Relaxed surfaces of RuAl (Pm-3m)

Miller indices refer to the conventional cell with roughly a = 3.0 Å. A slab's termination, or an adsorbate's site, needn't be the most stable one. Unless it was free, the lattice is the bulk crystal's, which may come from another functional.

A (110) slab (7 Al and 7 Ru atoms), relaxed in r2SCAN:
14
Lattice="2.9823 0 0 0 4.2176 0 0 0 27.0729" pbc="T T F"
Ru 0 0 7.217
Al 1.491 2.109 7.244
Al 1.491 0 9.313
Ru 0 2.109 9.331
Ru 0 0 11.42
Al 1.491 2.109 11.426
Al 1.491 0 13.536
Ru 0 2.109 13.536
Al 1.491 2.109 15.647
Ru 0 0 15.653
Ru 0 2.109 17.742
Al 1.491 0 17.76
Al 1.491 2.109 19.828
Ru 0 0 19.855

A (210) slab (24 Al and 24 Ru atoms), relaxed in r2SCAN:
48
Lattice="2.9823 0 0 0 13.3373 0 0 0 30.4248" pbc="T T F"
Al 1.491 12.921 7.38
Ru 0 1.477 7.926
Ru 0 7.833 8.05
Al 1.491 3.458 8.595
Al 1.491 9.915 8.61
Ru 0 11.952 9.106
Ru 0 5.493 9.162
Al 1.491 0.672 9.884
Al 1.491 7.393 10.028
Ru 0 2.693 10.543
Ru 0 9.359 10.578
Al 1.491 4.683 11.184
Al 1.491 11.366 11.176
Ru 0 0.006 11.864
Ru 0 6.646 11.92
Al 1.491 2 12.534
Al 1.491 8.672 12.566
Ru 0 3.993 13.2
Ru 0 10.678 13.193
Al 1.491 5.986 13.902
Al 1.491 12.67 13.875
Ru 0 1.331 14.538
Ru 0 8.002 14.537
Al 1.491 3.329 15.22
Al 1.491 10.009 15.204
Ru 0 5.335 15.888
Ru 0 12.006 15.887
Al 1.491 7.352 16.522
Al 1.491 0.668 16.55
Ru 0 2.66 17.232
Ru 0 9.344 17.224
Al 1.491 4.665 17.859
Al 1.491 11.337 17.89
Ru 0 6.691 18.505
Ru 0 13.332 18.561
Al 1.491 1.971 19.249
Al 1.491 8.655 19.241
Ru 0 3.979 19.847
Ru 0 10.645 19.882
Al 1.491 5.944 20.397
Al 1.491 12.665 20.541
Ru 0 1.386 21.318
Ru 0 7.844 21.262
Al 1.491 3.422 21.815
Al 1.491 9.879 21.83
Ru 0 5.504 22.375
Ru 0 11.86 22.499
Al 1.491 0.417 23.045

A (100) slab (10 Al and 10 Ru atoms), relaxed in r2SCAN with the first 8 atoms held:
20
Lattice="4.2176 0 0 0 4.2176 0 0 0 27.8404" pbc="T T F"
Al 2.109 0 11.683
Al 0 2.109 11.683
Ru 0 0 13.175
Ru 2.109 2.109 13.175
Al 2.109 0 14.666
Al 0 2.109 14.666
Ru 0 0 16.157
Ru 2.109 2.109 16.157
Ru 0 0.33 7.266
Ru 2.109 1.779 7.266
Al 0 2.24 8.761
Al 2.109 4.086 8.761
Ru 0 0.039 10.19
Ru 2.109 2.07 10.19
Al 2.109 0 17.628
Al 0 2.109 17.628
Ru 0 0 19.2
Ru 2.109 2.109 19.2
Al 2.109 0 20.423
Al 0 2.109 20.423

A (310) slab (15 Al and 15 Ru atoms), relaxed in r2SCAN:
30
Lattice="2.9823 0 0 0 9.4309 0 0 0 27.6233" pbc="T T F"
Al 1.491 4.951 7.398
Ru 0 9.269 7.353
Ru 0 6.799 8.133
Al 1.491 1.794 8.192
Ru 0 3.746 8.954
Al 1.491 8.548 9.258
Al 1.491 5.66 10.012
Ru 0 0.979 10.083
Al 1.491 2.88 10.939
Ru 0 7.513 11.024
Ru 0 4.726 11.909
Al 1.491 9.428 11.95
Ru 0 1.907 12.836
Al 1.491 6.582 12.906
Al 1.491 3.772 13.812
Ru 0 8.488 13.812
Al 1.491 0.963 14.717
Ru 0 5.637 14.787
Ru 0 2.819 15.714
Al 1.491 7.548 15.673
Ru 0 0.031 16.6
Al 1.491 4.665 16.684
Ru 0 6.565 17.541
Al 1.491 1.884 17.611
Al 1.491 8.428 18.365
Ru 0 3.799 18.669
Al 1.491 5.751 19.431
Ru 0 0.746 19.49
Al 1.491 2.594 20.226
Ru 0 7.706 20.27
